Relaxed point defects in Al2SeO6 (Pnnm)

Each is one defect in a periodic cell, named by the atoms that it adds and removes. Nearby atoms may have rearranged, and its site needn't be the most stable one. Unless it was free, the lattice is the bulk crystal's, which may come from another functional.

Al in place of one O atom (Al25O71Se12, charge +5), loosely relaxed in r2SCAN:
108
Lattice="-4.4746 -4.7742 -7.9274 -4.4746 -4.7742 7.9274 -4.4746 9.5484 0" pbc="T T T"
O -5.402 -3.113 -6.591
O -7.931 3.188 -6.624
Al -8.885 4.777 -6.372
Al -6.768 -2.394 -5.455
Al -6.783 2.398 -5.443
O -7.615 5.591 -5.262
O -5.668 -5.536 -5.231
O -5.744 -0.813 -5.216
O -7.74 0.769 -5.248
O -3.103 -1.584 -4.059
Se -6.697 -4.785 -3.96
O -5.833 -3.262 -3.952
O -7.663 -1.507 -3.95
O -5.833 1.485 -3.977
Se -6.773 0.003 -3.936
O -10.262 1.494 -3.918
O -7.613 3.284 -3.936
Se -6.642 4.734 -3.947
O -10.181 -0.804 -2.66
O -3.315 0.729 -2.743
O -7.744 0.794 -2.655
O -7.667 5.578 -2.698
O -5.703 -5.555 -2.625
O -7.716 -4.019 -2.61
O -5.749 -0.797 -2.65
O -5.697 3.964 -2.642
Al -6.758 -2.37 -2.512
Al -11.194 2.369 -2.453
Al -6.688 2.367 -2.437
Al -6.641 7.13 -2.437
Al -9.045 -4.792 -1.611
Al -8.815 4.74 -1.642
Al -8.971 0.013 -1.54
Al -4.526 0.016 -1.532
Al -4.468 4.763 -1.481
O -9.983 -3.193 -1.279
O -5.563 -3.249 -1.28
O -7.971 -1.635 -1.279
O -3.451 -1.621 -1.34
O -9.966 1.637 -1.263
O -5.501 1.589 -1.282
O -3.469 3.141 -1.286
O -7.941 3.166 -1.263
O -5.48 6.375 -1.255
O -7.982 -6.375 -1.23
Se -9.147 -7.283 -0.154
O -8.054 -8.595 0
O -5.4 -5.589 0.016
Al -6.44 -4.183 -0.038
O -8.143 -3.972 0.023
Se -9.057 -2.309 -0.033
Se -4.292 -2.318 0.006
O -5.342 -0.946 0.006
O -0.857 -0.855 -0.011
O -9.898 -0.825 -0.015
O -3.597 0.849 0
O -8.045 0.851 -0.002
Se -8.912 2.336 -0.005
Se -4.482 2.371 0.01
O -5.373 3.877 0.01
O -3.572 5.648 0.021
O -8.033 5.662 -0.006
Se -4.464 7.155 0.023
O -9.781 -5.705 0.134
O -10.059 -3.104 1.243
O -5.58 -3.264 1.252
O -7.981 -1.653 1.259
O -3.441 -1.625 1.34
O -9.961 1.616 1.27
O -5.492 1.592 1.3
O -3.461 3.149 1.288
O -7.945 3.156 1.269
O -5.473 6.39 1.31
Al -8.938 -0.018 1.526
Al -4.483 4.76 1.512
Al -9.229 -4.623 1.627
Al -4.498 0.021 1.556
Al -8.81 4.748 1.614
O -7.749 -4.097 2.55
Al -6.757 -2.379 2.473
Al -6.684 2.375 2.459
Al -6.632 7.156 2.503
O -5.699 -5.575 2.611
Al -10.906 2.285 2.644
O -10.153 -0.809 2.683
O -5.734 -0.811 2.662
O -7.731 0.779 2.659
O -3.248 0.764 2.694
O -5.708 3.99 2.673
O -7.69 5.586 2.703
Se -6.753 -4.814 3.933
O -5.89 -3.301 3.915
O -7.668 -1.519 3.926
O -7.613 3.27 3.95
O -3.113 -1.513 3.987
Se -6.754 -0.009 3.953
O -10.155 1.444 4.048
O -5.821 1.472 3.977
Se -6.68 4.761 3.983
O -5.724 -5.579 5.21
O -5.757 -0.847 5.253
O -7.729 0.752 5.26
O -7.723 5.544 5.275
Al -6.846 -2.409 5.404
Al -6.745 2.365 5.455
Al -8.928 4.666 6.346
O -5.596 -3.24 6.562
O -7.925 3.138 6.634

Al in place of one O atom (Al25O71Se12, charge -1), loosely relaxed in r2SCAN:
108
Lattice="-4.4746 -4.7742 -7.9274 -4.4746 -4.7742 7.9274 -4.4746 9.5484 0" pbc="T T T"
O -7.98 3.146 -6.601
O -5.553 -3.245 -6.532
Al -8.936 4.726 -6.372
Al -6.751 2.394 -5.456
Al -6.779 -2.402 -5.425
O -5.725 -0.826 -5.254
O -5.712 -5.557 -5.239
O -7.753 0.767 -5.226
O -7.731 5.582 -5.184
O -3.129 -1.558 -4.01
O -7.623 -1.498 -3.965
O -10.303 1.477 -4.026
O -5.826 1.507 -3.952
Se -6.72 -4.777 -3.921
O -5.845 -3.256 -3.937
Se -6.74 0.015 -3.938
O -7.626 3.262 -3.947
Se -6.703 4.741 -3.92
O -5.655 -5.548 -2.683
O -10.194 -0.821 -2.701
O -5.678 -0.764 -2.703
O -7.728 0.816 -2.686
O -3.262 0.77 -2.657
O -5.682 3.969 -2.663
O -7.702 5.582 -2.654
O -7.721 -3.999 -2.6
Al -11.131 2.313 -2.55
Al -6.721 -2.353 -2.451
Al -2.232 -2.381 -2.382
Al -6.699 2.387 -2.447
Al -8.986 0.013 -1.565
Al -9.078 -4.791 -1.496
Al -4.496 0.01 -1.502
O -9.987 1.503 -1.461
Al -8.892 4.811 -1.527
Al -4.468 4.76 -1.5
O -7.798 -6.371 -1.423
O -9.984 -3.235 -1.371
O -7.89 -1.455 -1.422
O -7.846 3.254 -1.356
O -5.467 -3.092 -1.312
O -3.467 -1.564 -1.292
O -5.491 1.601 -1.282
O -3.482 3.148 -1.285
O -5.491 6.35 -1.271
O -10.035 -5.728 -0.006
Al -6.972 -5.739 -0.029
O -5.377 -5.259 -0.026
Se -8.847 -2.268 -0.033
Se -4.483 -2.349 0.013
O -0.953 -0.949 -0.004
O -9.822 -0.84 -0.023
O -5.375 -0.845 0.008
O -12.617 0.729 0.028
O -7.977 0.811 -0.003
O -3.583 0.888 0.021
Se -8.802 2.32 -0.038
Se -4.488 2.384 0.018
O -5.372 3.889 0.01
O -3.596 5.632 0.022
O -7.999 5.745 0.004
Se -4.491 7.138 0.012
Se -9.06 -7.245 0.144
O -8.05 -4.473 0.214
O -10.104 -3.118 1.345
O -5.48 -3.105 1.321
O -3.47 -1.568 1.304
O -5.497 1.604 1.307
O -3.49 3.156 1.321
O -5.499 6.359 1.306
O -7.909 -1.464 1.427
O -10.063 1.486 1.427
O -7.853 3.264 1.37
Al -9.278 -4.613 1.514
Al -8.983 0.012 1.543
Al -4.494 0.009 1.547
Al -8.878 4.796 1.499
Al -4.496 4.765 1.538
Al -2.249 -2.384 2.437
O -5.799 -5.564 2.544
Al -6.747 -2.353 2.458
Al -6.728 2.394 2.469
O -7.812 -4.007 2.684
O -10.194 -0.799 2.726
O -5.698 -0.775 2.704
O -7.753 0.81 2.704
O -3.286 0.777 2.725
Al -10.956 2.264 2.678
O -5.695 3.978 2.695
O -7.745 5.574 2.686
Se -6.786 -4.766 3.938
O -5.852 -3.291 3.943
O -7.617 -1.519 3.999
O -3.12 -1.518 3.952
Se -6.737 -0.001 3.963
O -5.832 1.496 3.955
O -7.635 3.243 3.978
Se -6.733 4.739 3.962
O -10.226 1.465 4.105
O -5.72 -5.562 5.218
O -5.708 -0.827 5.242
O -7.757 5.529 5.223
O -7.736 0.756 5.265
Al -6.717 -2.389 5.491
Al -6.697 2.35 5.497
Al -8.939 4.744 6.424
O -7.958 3.128 6.637
O -5.469 -3.174 6.652

Al in place of one O atom (Al25O71Se12, charge -3), loosely relaxed in r2SCAN:
108
Lattice="-4.4746 -4.7742 -7.9274 -4.4746 -4.7742 7.9274 -4.4746 9.5484 0" pbc="T T T"
O -8.002 3.113 -6.565
O -5.594 -3.271 -6.533
Al -8.963 4.705 -6.374
Al -6.773 -2.407 -5.435
Al -6.76 2.375 -5.448
O -5.762 -5.575 -5.253
O -5.718 -0.812 -5.265
O -7.766 0.752 -5.215
O -7.733 5.497 -5.2
O -5.851 -3.271 -3.952
O -3.078 -1.693 -3.97
O -7.609 -1.507 -3.971
O -10.356 1.479 -4.031
O -5.826 1.498 -3.954
Se -6.739 -4.79 -3.924
Se -6.725 0.006 -3.942
O -7.61 3.243 -3.935
Se -6.656 4.708 -3.932
O -5.633 -5.565 -2.756
O -10.21 -0.813 -2.705
O -5.661 -0.76 -2.713
O -7.722 0.799 -2.691
O -7.632 5.559 -2.671
O -7.704 -4.005 -2.588
O -3.205 0.789 -2.638
O -5.66 3.945 -2.648
Al -6.703 -2.358 -2.458
Al -11.145 2.334 -2.507
Al -2.198 -2.34 -2.436
Al -6.711 2.376 -2.424
Al -8.965 -0.006 -1.563
Al -8.836 4.783 -1.635
Al -4.442 0.009 -1.526
O -9.972 1.476 -1.479
Al -4.46 4.762 -1.495
Al -9.046 -4.791 -1.427
O -9.96 -3.214 -1.366
O -5.404 -3.042 -1.378
O -7.87 -1.463 -1.438
O -7.867 3.211 -1.354
O -7.687 -6.354 -1.282
O -3.431 -1.547 -1.27
O -5.471 1.589 -1.291
O -3.474 3.156 -1.267
O -5.486 6.333 -1.266
O -5.32 -5.152 -0.256
O -10.053 -5.711 -0.004
Se -8.853 -2.284 -0.03
Se -4.466 -2.344 -0.01
O -9.804 -0.847 -0.033
O -5.363 -0.835 -0.005
O -8.007 0.832 -0.015
O -3.579 0.893 0.038
Se -8.939 2.285 -0.01
Se -4.489 2.381 0.017
O -5.383 3.879 0.012
O -3.609 5.613 0.049
O -7.944 5.79 0.009
Se -4.501 7.123 0.028
O -0.956 -0.967 0.065
O -12.62 0.716 0.064
Se -9.057 -7.201 0.185
Al -6.864 -5.621 0.165
O -8.072 -4.447 0.187
O -10.14 -3.121 1.32
O -5.497 -3.122 1.294
O -3.497 -1.559 1.327
O -5.515 1.614 1.3
O -3.508 3.156 1.337
O -5.523 6.335 1.323
O -7.857 -1.445 1.424
O -10.028 1.33 1.436
O -7.923 3.253 1.386
Al -8.935 4.773 1.361
Al -4.514 0.015 1.544
Al -9.187 -4.534 1.601
Al -8.93 -0.033 1.563
Al -4.515 4.757 1.551
O -6.192 -5.836 1.791
Al -2.302 -2.403 2.44
Al -6.75 -2.343 2.514
Al -6.762 2.408 2.462
Al -11.048 2.199 2.61
O -7.865 -3.858 2.678
O -10.163 -0.868 2.734
O -5.703 -0.724 2.714
O -7.739 0.833 2.72
O -3.312 0.784 2.736
O -5.738 3.984 2.692
O -7.829 5.539 2.682
Se -6.676 -4.724 3.948
O -5.84 -3.03 4.006
O -3.158 -1.522 3.988
O -7.66 -1.416 4.037
Se -6.724 0.036 3.987
O -10.181 1.413 4.038
O -5.837 1.544 3.966
O -7.671 3.248 4.001
Se -6.786 4.746 3.97
O -5.701 -0.75 5.286
O -7.731 0.801 5.296
O -7.764 5.539 5.254
O -5.641 -5.615 5.408
Al -6.674 -2.355 5.491
Al -6.7 2.367 5.524
Al -8.94 4.745 6.482
O -5.435 -3.141 6.684
O -7.92 3.123 6.711

Al in place of one O atom (Al25O71Se12, charge +2, atomic moments summing to 0.9 μB), loosely relaxed in r2SCAN:
108
Lattice="-4.4746 -4.7742 -7.9274 -4.4746 -4.7742 7.9274 -4.4746 9.5484 0" pbc="T T T"
O -7.818 3.416 -6.688
O -5.48 -3.214 -6.594
Al -4.67 -4.771 -6.191
Al -6.722 -2.398 -5.483
Al -6.664 2.396 -5.446
O -5.715 -0.79 -5.262
O -7.708 0.826 -5.272
O -5.791 -5.616 -5.185
O -7.818 5.537 -5.207
O -7.616 -1.488 -3.962
O -3.216 -1.514 -3.984
Se -6.697 0.002 -3.976
O -10.332 1.513 -3.969
O -5.795 1.504 -3.964
O -7.596 3.258 -3.963
Se -6.803 -4.78 -3.914
O -5.859 -3.297 -3.945
Se -6.715 4.767 -3.942
O -5.745 -5.579 -2.658
O -10.143 -0.806 -2.709
O -5.723 -0.764 -2.662
O -7.718 0.813 -2.686
O -3.281 0.781 -2.686
O -5.701 4.029 -2.651
O -7.735 5.549 -2.654
O -7.77 -3.983 -2.649
Al -6.768 -7.185 -2.489
Al -6.718 -2.379 -2.455
Al -2.318 -2.387 -2.462
Al -6.681 2.393 -2.46
Al -8.875 -0.011 -1.574
Al -8.957 -4.841 -1.501
Al -4.532 -4.74 -1.522
Al -4.493 0.025 -1.506
Al -4.449 4.818 -1.517
O -7.904 -6.374 -1.332
O -9.968 -3.181 -1.278
O -5.5 -3.134 -1.298
O -7.962 -1.627 -1.279
O -3.476 -1.579 -1.289
O -10.301 1.286 -1.282
O -5.487 1.649 -1.285
O -7.957 3.175 -1.348
O -3.454 3.201 -1.296
O -5.425 6.511 -1.312
Se -8.81 -7.271 -0.002
O -9.779 -5.776 -0.002
O -5.361 -5.538 -0.002
O -8.046 -3.945 -0.002
Se -8.926 -2.468 -0.002
Se -4.488 -2.359 -0.002
O -9.841 -0.894 -0.001
O -5.384 -0.851 -0.001
O -0.809 -0.712 -0.002
Al -11.176 0.243 0
O -8.05 0.814 -0.002
O -3.586 0.913 -0.002
Se -4.459 2.429 -0.001
Se -8.855 2.466 -0.002
O -5.332 3.975 -0.002
O -8.052 5.699 -0.002
O -3.541 5.785 -0.002
Se -4.468 7.257 -0.002
O -7.903 -6.374 1.329
O -9.968 -3.181 1.275
O -5.5 -3.133 1.295
O -7.962 -1.627 1.276
O -3.476 -1.579 1.286
O -10.299 1.287 1.28
O -5.487 1.649 1.281
O -7.957 3.175 1.344
O -3.454 3.201 1.293
O -5.425 6.512 1.309
Al -8.957 -4.841 1.497
Al -4.532 -4.74 1.519
Al -4.493 0.025 1.503
Al -4.449 4.819 1.514
Al -8.874 -0.01 1.571
Al -6.768 -7.185 2.486
Al -6.718 -2.379 2.452
Al -2.318 -2.387 2.458
Al -6.681 2.393 2.457
O -7.771 -3.983 2.646
O -5.702 4.029 2.648
O -5.745 -5.579 2.655
O -10.142 -0.805 2.706
O -5.723 -0.764 2.659
O -7.719 0.813 2.683
O -3.281 0.781 2.683
O -7.735 5.549 2.651
Se -6.804 -4.78 3.911
O -5.859 -3.297 3.942
Se -6.716 4.768 3.939
O -7.616 -1.487 3.959
O -3.216 -1.514 3.98
Se -6.697 0.002 3.973
O -10.332 1.513 3.966
O -5.795 1.505 3.961
O -7.596 3.258 3.959
O -5.792 -5.617 5.182
O -7.818 5.537 5.203
O -5.715 -0.79 5.259
O -7.708 0.825 5.269
Al -6.664 2.397 5.442
Al -6.722 -2.399 5.48
Al -4.67 -4.772 6.187
O -5.479 -3.214 6.59
O -7.82 3.414 6.683

Al in place of one O atom (Al25O71Se12, charge +4, atomic moments summing to 0.8 μB), loosely relaxed in r2SCAN:
108
Lattice="-4.4746 -4.7742 -7.9274 -4.4746 -4.7742 7.9274 -4.4746 9.5484 0" pbc="T T T"
O -7.947 3.155 -6.606
O -5.501 -3.211 -6.536
Al -8.895 4.74 -6.366
Al -6.761 2.393 -5.451
Al -6.776 -2.384 -5.447
O -5.671 -5.564 -5.185
O -5.721 -0.812 -5.233
O -7.727 0.761 -5.248
O -7.634 5.585 -5.248
Se -6.712 -4.78 -3.985
O -3.112 -1.583 -4.018
O -5.826 1.49 -3.973
O -5.852 -3.272 -3.919
O -7.641 -1.51 -3.941
Se -6.752 0.004 -3.941
O -10.294 1.493 -3.935
O -7.608 3.281 -3.932
Se -6.641 4.737 -3.942
O -10.201 -0.796 -2.659
O -5.722 -0.786 -2.658
O -3.293 0.732 -2.682
O -7.737 0.785 -2.657
O -7.662 5.579 -2.695
O -5.697 3.958 -2.636
O -5.719 -5.501 -2.502
O -7.707 -4.03 -2.494
Al -6.721 -2.333 -2.474
Al -11.208 2.326 -2.468
Al -6.683 2.356 -2.429
Al -6.678 7.15 -2.391
Al -9.224 -4.8 -1.52
Al -8.98 0.009 -1.535
Al -4.505 -0.019 -1.489
Al -8.691 4.778 -1.529
Al -4.473 4.752 -1.474
O -7.836 -6.225 -1.271
O -5.578 -3.28 -1.253
O -9.993 -3.158 -1.267
O -3.526 -1.665 -1.296
O -7.956 -1.617 -1.291
O -9.969 1.631 -1.276
O -5.493 1.574 -1.273
O -3.469 3.135 -1.27
O -7.919 3.151 -1.253
O -5.497 6.354 -1.247
Al -6.721 -4.758 -0.97
O -5.412 -5.589 0.015
O -8.068 -3.97 0.024
Se -8.983 -2.33 -0.02
O -9.863 -0.85 -0.011
O -5.392 -0.927 0.02
O -0.912 -0.901 0.028
O -12.546 0.805 0.017
O -3.597 0.847 0.032
O -8.061 0.868 0.005
Se -8.937 2.354 0.006
Se -4.49 2.363 0.018
O -5.382 3.868 0.016
O -3.585 5.639 0.027
O -8.035 5.654 0.023
Se -4.487 7.142 0.027
Se -9.06 -7.264 0.052
O -9.874 -5.626 0.098
Se -4.445 -2.38 0.072
O -5.494 -3.202 1.303
O -10.015 -3.096 1.255
O -7.954 -1.638 1.269
O -3.466 -1.611 1.337
O -9.989 1.614 1.275
O -5.504 1.59 1.312
O -3.482 3.144 1.311
O -7.984 3.168 1.288
O -5.484 6.366 1.323
Al -8.952 -0.02 1.515
Al -4.519 -0.002 1.547
Al -4.494 4.753 1.525
Al -9.179 -4.623 1.589
Al -8.919 4.781 1.575
Al -6.738 -2.409 2.454
Al -6.715 2.376 2.46
Al -6.686 7.133 2.467
O -5.716 -5.576 2.648
O -7.757 -4.08 2.61
O -10.157 -0.807 2.684
O -5.745 -0.805 2.675
O -7.756 0.779 2.662
O -3.287 0.767 2.74
Al -10.926 2.293 2.661
O -5.724 3.981 2.681
O -7.726 5.56 2.701
O -7.669 -1.533 3.935
Se -6.776 -0.02 3.947
Se -6.759 -4.809 3.963
O -5.881 -3.304 3.954
O -3.112 -1.504 4.009
O -5.844 1.467 3.984
O -7.634 3.257 3.962
Se -6.718 4.752 3.975
O -10.162 1.445 4.055
O -5.769 -0.851 5.24
O -5.737 -5.569 5.263
O -7.736 0.745 5.275
O -7.745 5.542 5.278
Al -6.8 -2.419 5.452
Al -6.766 2.374 5.468
Al -8.949 4.718 6.417
O -5.475 -3.141 6.634
O -7.96 3.136 6.646

Al in place of one O atom (Al25O71Se12, charge -2, atomic moments summing to 0.9 μB), loosely relaxed in r2SCAN:
108
Lattice="-4.4746 -4.7742 -7.9274 -4.4746 -4.7742 7.9274 -4.4746 9.5484 0" pbc="T T T"
O -8.009 3.117 -6.565
O -5.583 -3.264 -6.533
Al -8.967 4.707 -6.377
Al -6.766 2.379 -5.456
Al -6.773 -2.408 -5.438
O -5.723 -0.809 -5.265
O -5.759 -5.575 -5.25
O -7.768 0.753 -5.215
O -7.709 5.508 -5.226
O -5.849 -3.273 -3.952
O -3.092 -1.704 -3.969
O -7.615 -1.509 -3.973
O -10.347 1.481 -4.01
O -5.823 1.495 -3.962
Se -6.742 -4.787 -3.931
Se -6.724 -0.002 -3.949
O -7.597 3.251 -3.933
Se -6.651 4.723 -3.942
O -5.635 -5.562 -2.749
O -10.212 -0.793 -2.691
O -5.664 -0.772 -2.711
O -7.719 0.804 -2.693
O -5.661 3.948 -2.655
O -7.63 5.549 -2.671
O -7.711 -4.009 -2.6
O -3.22 0.794 -2.623
Al -6.71 -2.369 -2.46
Al -11.148 2.353 -2.501
Al -6.672 2.362 -2.451
Al -2.197 -2.339 -2.439
Al -8.944 -0.012 -1.571
Al -8.855 4.804 -1.637
Al -4.454 -0.003 -1.518
Al -4.461 4.764 -1.491
Al -9.042 -4.779 -1.434
O -9.961 -3.205 -1.366
O -7.864 -1.463 -1.437
O -9.916 1.548 -1.419
O -7.691 -6.352 -1.272
O -5.449 -3.12 -1.34
O -3.46 -1.585 -1.273
O -5.469 1.585 -1.291
O -7.846 3.186 -1.331
O -3.472 3.157 -1.26
O -5.496 6.333 -1.264
O -5.285 -5.373 -0.26
O -10.028 -5.691 0.02
Se -4.484 -2.364 -0.002
Se -8.858 -2.273 -0.024
O -5.378 -0.859 -0.002
O -9.789 -0.811 -0.035
O -7.951 0.842 -0.022
O -3.587 0.878 0.041
Se -8.835 2.3 -0.046
Se -4.485 2.377 0.019
O -5.386 3.873 0.012
O -3.615 5.617 0.048
O -8 5.731 0.003
Se -4.508 7.128 0.027
O -0.961 -0.96 0.066
O -12.616 0.725 0.061
Se -9.042 -7.201 0.19
Al -6.892 -5.637 0.201
O -8.046 -4.42 0.175
O -5.521 -3.163 1.28
O -10.149 -3.11 1.31
O -3.51 -1.589 1.327
O -5.515 1.61 1.301
O -7.925 3.23 1.336
O -3.507 3.153 1.335
O -5.532 6.334 1.321
Al -4.484 -4.78 1.407
O -7.86 -1.429 1.423
O -9.999 1.425 1.35
Al -4.519 0.006 1.545
Al -4.514 4.758 1.547
Al -9.21 -4.538 1.572
Al -8.924 -0.011 1.554
O -6.159 -5.791 1.827
Al -2.294 -2.404 2.446
Al -6.773 -2.344 2.517
Al -6.739 2.397 2.474
Al -11.05 2.228 2.617
O -7.89 -3.856 2.67
O -10.169 -0.833 2.705
O -5.712 -0.727 2.715
O -7.747 0.846 2.715
O -3.308 0.776 2.727
O -5.749 3.987 2.687
O -7.827 5.53 2.686
Se -6.711 -4.712 3.96
O -5.856 -3.026 4.006
O -3.155 -1.523 3.988
O -7.668 -1.409 4.039
Se -6.727 0.04 3.991
O -10.171 1.421 4.018
O -5.836 1.548 3.968
O -7.669 3.257 3.99
Se -6.781 4.753 3.978
O -5.707 -0.746 5.291
O -7.737 0.805 5.295
O -7.744 5.548 5.276
O -5.65 -5.612 5.414
Al -6.676 -2.349 5.499
Al -6.706 2.367 5.531
Al -8.949 4.747 6.483
O -5.433 -3.128 6.692
O -7.924 3.128 6.71

Al in place of one Se atom (Al25O72Se11, charge -3), loosely relaxed in r2SCAN:
108
Lattice="-4.4746 -4.7742 -7.9274 -4.4746 -4.7742 7.9274 -4.4746 9.5484 0" pbc="T T T"
O -5.527 -3.192 -6.577
O -7.964 3.143 -6.623
Al -4.5 -4.666 -6.495
Al -6.657 -2.414 -5.521
Al -6.712 2.388 -5.499
O -5.692 -5.549 -5.261
O -7.725 0.781 -5.263
O -5.705 -0.772 -5.239
O -7.72 5.549 -5.239
Se -6.712 -4.774 -3.964
O -7.612 -1.506 -3.968
Se -6.703 -0.012 -3.978
O -10.287 1.509 -3.959
O -5.827 1.512 -3.965
O -7.597 3.266 -3.964
Se -6.721 4.789 -3.978
O -5.828 -3.261 -3.93
O -3.122 -1.512 -3.93
O -5.67 -5.554 -2.693
O -7.732 -3.997 -2.667
O -10.174 -0.779 -2.665
O -5.709 -0.783 -2.657
O -7.724 0.784 -2.675
O -3.279 0.782 -2.693
O -5.7 3.993 -2.675
O -7.714 5.559 -2.658
Al -6.738 -2.399 -2.455
Al -6.712 2.388 -2.465
Al -6.685 7.176 -2.455
Al -6.768 -7.132 -2.406
Al -4.479 -4.773 -1.526
Al -8.947 0.001 -1.514
Al -4.471 0.001 -1.526
Al -4.477 4.775 -1.514
O -7.898 -6.354 -1.351
Al -8.924 -4.879 -1.432
O -5.483 -3.164 -1.295
O -9.934 -3.141 -1.305
O -7.927 -1.579 -1.299
O -3.466 -1.609 -1.295
O -9.939 1.614 -1.304
O -5.495 1.605 -1.296
O -7.929 3.172 -1.296
O -3.485 3.163 -1.304
O -5.497 6.355 -1.299
Al -8.95 -7.16 0
O -5.351 -5.644 0
O -9.824 -5.537 0
O -7.985 -3.827 -0.001
Se -8.944 -2.395 0
Se -4.475 -2.386 0
O -9.829 -0.869 0
O -5.367 -0.879 0
O -0.964 -0.945 -0.001
O -12.549 0.765 0
O -8.045 0.888 0
O -3.598 0.872 0
Se -8.956 2.388 0
Se -4.469 2.389 0
O -5.38 3.888 0
O -3.595 5.644 0
O -8.057 5.655 0
Se -4.479 7.171 0
O -5.483 -3.164 1.294
O -9.935 -3.141 1.304
O -7.927 -1.579 1.298
O -3.467 -1.609 1.294
O -9.939 1.614 1.303
O -5.496 1.605 1.296
O -7.929 3.172 1.296
O -3.485 3.163 1.304
O -5.497 6.355 1.299
O -7.897 -6.354 1.351
Al -8.923 -4.879 1.432
Al -4.479 -4.774 1.526
Al -8.947 0.002 1.514
Al -4.471 0.001 1.526
Al -4.477 4.775 1.514
Al -6.767 -7.132 2.406
Al -6.739 -2.399 2.455
Al -6.712 2.388 2.464
Al -6.686 7.176 2.455
O -5.67 -5.554 2.693
O -7.733 -3.997 2.666
O -10.174 -0.778 2.664
O -5.71 -0.783 2.657
O -7.725 0.784 2.674
O -3.279 0.782 2.692
O -5.7 3.993 2.674
O -7.715 5.559 2.657
O -5.828 -3.261 3.93
O -3.122 -1.512 3.93
Se -6.712 -4.773 3.964
O -7.612 -1.507 3.968
Se -6.704 -0.012 3.977
O -10.287 1.509 3.959
O -5.827 1.511 3.964
O -7.597 3.265 3.964
Se -6.721 4.789 3.978
O -5.705 -0.772 5.239
O -7.719 5.549 5.24
O -5.692 -5.549 5.261
O -7.725 0.781 5.262
Al -6.657 -2.414 5.521
Al -6.712 2.388 5.499
Al -4.501 -4.667 6.495
O -5.528 -3.192 6.576
O -7.964 3.143 6.623

Al in place of one Se atom (Al25O72Se11, charge -2, atomic moments summing to 0.9 μB), loosely relaxed in r2SCAN:
108
Lattice="-4.4746 -4.7742 -7.9274 -4.4746 -4.7742 7.9274 -4.4746 9.5484 0" pbc="T T T"
O -5.508 -3.165 -6.571
O -7.96 3.142 -6.623
Al -4.467 -4.7 -6.49
Al -6.69 -2.398 -5.493
Al -6.712 2.388 -5.493
O -5.692 -5.544 -5.265
O -7.723 0.78 -5.261
O -5.706 -0.775 -5.24
O -7.719 5.552 -5.24
Se -6.712 -4.773 -3.964
O -7.614 -1.506 -3.964
Se -6.707 -0.007 -3.971
O -10.285 1.508 -3.963
O -5.825 1.51 -3.962
O -7.6 3.267 -3.962
Se -6.717 4.784 -3.971
O -5.829 -3.259 -3.937
O -3.121 -1.513 -3.937
O -5.68 -5.554 -2.683
O -7.732 -4.003 -2.664
O -10.176 -0.777 -2.667
O -5.708 -0.782 -2.66
O -7.724 0.784 -2.672
O -3.269 0.782 -2.683
O -5.7 3.992 -2.672
O -7.715 5.559 -2.66
Al -6.712 2.388 -2.458
Al -6.735 -7.147 -2.434
Al -6.735 -2.397 -2.449
Al -6.688 7.174 -2.449
Al -4.475 -4.771 -1.522
Al -8.949 0.002 -1.514
Al -4.474 -0.001 -1.522
Al -4.475 4.774 -1.514
O -7.916 -6.38 -1.356
Al -8.956 -4.846 -1.438
O -5.483 -3.164 -1.295
O -9.938 -3.14 -1.304
O -7.93 -1.582 -1.297
O -3.466 -1.608 -1.295
O -9.944 1.615 -1.301
O -5.492 1.603 -1.295
O -7.932 3.173 -1.295
O -3.48 3.162 -1.301
O -5.494 6.359 -1.297
Al -8.949 -7.16 -0.001
O -5.361 -5.649 0
O -9.817 -5.549 0
O -7.993 -3.837 0
Se -8.942 -2.389 0
Se -4.475 -2.386 0
O -9.832 -0.869 0
O -5.367 -0.879 0
O -0.957 -0.935 0
O -12.556 0.777 0
O -8.047 0.888 0
O -3.589 0.877 0
Se -8.95 2.388 0
Se -4.474 2.389 0
O -5.377 3.889 0
O -3.592 5.646 0
O -8.057 5.655 0
Se -4.482 7.166 0
O -5.484 -3.164 1.295
O -9.939 -3.14 1.304
O -7.93 -1.582 1.297
O -3.467 -1.608 1.295
O -9.944 1.615 1.301
O -5.492 1.603 1.294
O -7.933 3.173 1.295
O -3.48 3.162 1.301
O -5.494 6.358 1.296
O -7.917 -6.381 1.357
Al -8.957 -4.845 1.437
Al -4.475 -4.771 1.522
Al -8.949 0.002 1.514
Al -4.475 -0.001 1.522
Al -4.475 4.774 1.514
Al -6.735 -7.148 2.434
Al -6.736 -2.397 2.449
Al -6.689 7.174 2.448
Al -6.712 2.388 2.458
O -5.68 -5.554 2.682
O -7.732 -4.003 2.663
O -10.177 -0.777 2.667
O -5.709 -0.782 2.66
O -7.724 0.784 2.672
O -3.27 0.782 2.682
O -5.7 3.992 2.672
O -7.716 5.559 2.66
O -5.829 -3.26 3.937
O -3.121 -1.512 3.937
Se -6.712 -4.774 3.964
O -7.615 -1.506 3.964
Se -6.708 -0.008 3.971
O -10.284 1.508 3.963
O -5.825 1.51 3.962
O -7.6 3.266 3.962
Se -6.717 4.784 3.97
O -5.706 -0.775 5.24
O -7.718 5.552 5.24
O -5.692 -5.544 5.264
O -7.722 0.78 5.26
Al -6.689 -2.398 5.493
Al -6.712 2.388 5.493
Al -4.468 -4.7 6.49
O -5.508 -3.166 6.57
O -7.96 3.142 6.623
